Relaxed structures: Cmcm ZrSi2(001) on Immm Li2PdO2(001)

2 cells of ZrSi2(001) on 5 of Li2PdO2(001), with [100] along [010]; the film is strained by +1.4% and +0.9% in the plane and −0.6% along its normal. The learned potential PET-MAD placed the film on the substrate, for up to three pairs of terminations. DFT then relaxed up to 6 Å on each side of the interface, with the rest of the substrate held and the rest of the film rigid, and the same atoms of each slab alone.

The interface (50 Li, 50 O, 25 Pd, 28 Si and 14 Zr atoms), relaxed in r2SCAN+rVV10:
167
Lattice="0 3.7321 0 -14.9422 0 0 0 0 48" pbc="T T F"
Li -13.454 1.86 6.779
Li -10.466 1.86 6.779
Li -7.477 1.86 6.779
Li -4.489 1.86 6.779
Li -1.5 1.86 6.779
O -13.45 3.725 6.91
O -10.462 3.725 6.91
O -7.473 3.725 6.91
O -4.485 3.725 6.91
O -1.496 3.725 6.91
Pd -11.954 3.728 8.264
Pd -8.966 3.728 8.264
Pd -5.977 3.728 8.264
Pd -2.989 3.728 8.264
Pd -0.001 3.728 8.264
O -13.449 3.729 9.665
O -10.461 3.729 9.665
O -7.472 3.729 9.665
O -4.484 3.729 9.665
O -1.495 3.729 9.665
Li -13.449 1.862 10.132
Li -10.461 1.862 10.132
Li -7.472 1.862 10.132
Li -4.484 1.862 10.132
Li -1.495 1.862 10.132
Li -14.94 3.729 11.015
Li -11.952 3.729 11.015
Li -8.963 3.729 11.015
Li -5.975 3.729 11.015
Li -2.986 3.729 11.015
O -11.954 1.863 11.469
O -8.965 1.863 11.469
O -5.977 1.863 11.469
O -2.988 1.863 11.469
O 0 1.863 11.469
Pd -13.448 1.866 12.851
Pd -10.46 1.866 12.851
Pd -7.471 1.866 12.851
Pd -4.483 1.866 12.851
Pd -1.494 1.866 12.851
O -11.954 1.866 14.238
O -8.965 1.866 14.238
O -5.977 1.866 14.238
O -2.988 1.866 14.238
O 0 1.866 14.238
Li -11.954 0 14.684
Li -8.965 0 14.684
Li -5.977 0 14.684
Li -2.988 0 14.684
Li 0 0 14.684
Li -13.448 1.866 15.598
Li -10.46 1.866 15.598
Li -7.471 1.866 15.598
Li -4.483 1.866 15.598
Li -1.494 1.866 15.598
O -13.448 0 16.044
O -10.46 0 16.044
O -7.471 0 16.044
O -4.483 0 16.044
O -1.494 0 16.044
Pd -11.954 0 17.431
Pd -8.965 0 17.431
Pd -5.977 0 17.431
Pd -2.988 0 17.431
Pd 0 0 17.431
O -13.448 0 18.818
O -10.46 0 18.818
O -7.471 0 18.818
O -4.483 0 18.818
O -1.494 0 18.818
Li -13.448 1.866 19.264
Li -10.46 1.866 19.264
Li -7.471 1.866 19.264
Li -4.483 1.866 19.264
Li -1.494 1.866 19.264
Li -11.954 0 20.177
Li -8.965 0 20.177
Li -5.977 0 20.177
Li -2.988 0 20.177
Li 0 0 20.177
O -11.954 1.866 20.623
O -8.965 1.866 20.623
O -5.977 1.866 20.623
O -2.988 1.866 20.623
O 0 1.866 20.623
Pd -13.448 1.866 22.01
Pd -10.46 1.866 22.01
Pd -7.471 1.866 22.01
Pd -4.483 1.866 22.01
Pd -1.494 1.866 22.01
O -8.976 1.823 23.41
O -5.985 1.786 23.4
O -14.934 1.932 23.383
O -11.935 1.931 23.408
O -3 1.881 23.382
Li -2.988 0.016 23.799
Li -14.937 0.072 23.803
Li -5.995 3.642 23.845
Li -11.942 0.073 23.894
Li -8.971 3.686 23.894
Li -4.486 1.816 24.719
Li -13.433 1.965 24.715
Li -1.499 1.954 24.675
Li -7.494 1.684 24.765
Li -10.451 1.946 24.827
O -1.511 0.102 25.085
O -13.392 0.1 25.19
O -4.51 3.68 25.185
O -7.525 3.488 25.256
O -10.436 0.125 25.395
Pd -2.989 0.092 26.53
Pd -0.02 0.283 26.47
Pd -5.954 3.38 26.593
Pd -11.982 0.318 26.734
Pd -8.944 3.577 26.742
O -1.417 0.415 27.873
Li -13.56 2.325 27.944
Li -1.564 2.256 27.855
O -4.438 3.565 27.874
O -13.701 0.478 28
O -7.412 2.985 28.024
Li -7.186 1.13 28.067
O -10.391 0.442 28.235
Li -4.293 1.711 28.407
Li -10.9 2.353 28.515
Si -9.777 0.665 29.945
Zr -0.241 0.569 30
Si -2.361 2.504 30.229
Zr -7.683 2.681 30.209
Si -13.057 2.46 30.409
Si -5.588 0.748 30.453
Zr -10.742 2.519 31.911
Si -12.981 0.613 31.967
Si -8.445 0.725 32.032
Zr -3.296 0.679 32.039
Si -0.87 2.488 31.994
Si -5.508 2.596 32.047
Si -9.999 0.671 33.821
Si -2.465 2.536 33.835
Si -5.511 0.683 33.894
Zr -0.166 0.653 33.878
Si -12.949 2.523 33.873
Zr -7.683 2.565 33.897
Si -12.96 0.671 35.693
Si -8.45 0.675 35.694
Zr -3.339 0.672 35.696
Zr -10.81 2.538 35.696
Si -5.489 2.537 35.693
Si -0.979 2.541 35.694
Si -10.045 0.672 37.521
Si -5.487 0.674 37.478
Zr -0.169 0.673 37.492
Si -12.958 2.541 37.478
Zr -7.64 2.539 37.492
Si -2.574 2.538 37.521
Si -8.491 0.673 39.311
Si -1.02 2.539 39.311
Si -12.957 0.669 39.359
Zr -3.309 0.67 39.412
Zr -10.78 2.536 39.412
Si -5.486 2.535 39.359
Si -5.593 0.67 40.987
Si -13.064 2.536 40.987
Zr -0.2 0.672 41.056
Zr -7.671 2.538 41.056
Si -9.722 0.674 41.311
Si -2.25 2.54 41.311

The strained slab of Cmcm ZrSi2(001) alone (28 Si and 14 Zr atoms), relaxed in r2SCAN+rVV10:
42
Lattice="0 3.7321 0 -14.9422 0 0 0 0 25.6" pbc="T T F"
Si -9.743 0.696 7.208
Si -2.272 2.562 7.208
Si -5.582 0.696 7.441
Zr -0.237 0.696 7.413
Si -13.053 2.562 7.441
Zr -7.708 2.562 7.413
Si -12.97 0.696 9.079
Zr -3.297 0.696 9.078
Zr -10.768 2.562 9.078
Si -5.499 2.562 9.079
Si -8.454 0.696 9.17
Si -0.983 2.562 9.17
Si -10.014 0.696 10.955
Si -5.495 0.696 10.965
Zr -0.195 0.697 10.992
Si -12.966 2.562 10.965
Zr -7.666 2.563 10.992
Si -2.543 2.562 10.955
Si -12.972 0.694 12.799
Si -8.463 0.698 12.8
Zr -3.351 0.695 12.802
Zr -10.822 2.561 12.802
Si -5.501 2.56 12.799
Si -0.992 2.564 12.8
Si -10.057 0.696 14.627
Si -5.499 0.698 14.584
Zr -0.182 0.697 14.599
Si -12.97 2.564 14.584
Zr -7.653 2.563 14.599
Si -2.586 2.562 14.627
Si -8.503 0.697 16.418
Si -1.032 2.563 16.418
Si -12.969 0.692 16.466
Zr -3.321 0.693 16.518
Zr -10.792 2.559 16.518
Si -5.498 2.558 16.466
Si -5.605 0.694 18.094
Si -13.076 2.56 18.094
Zr -0.212 0.695 18.163
Zr -7.684 2.561 18.163
Si -9.734 0.697 18.417
Si -2.263 2.563 18.417
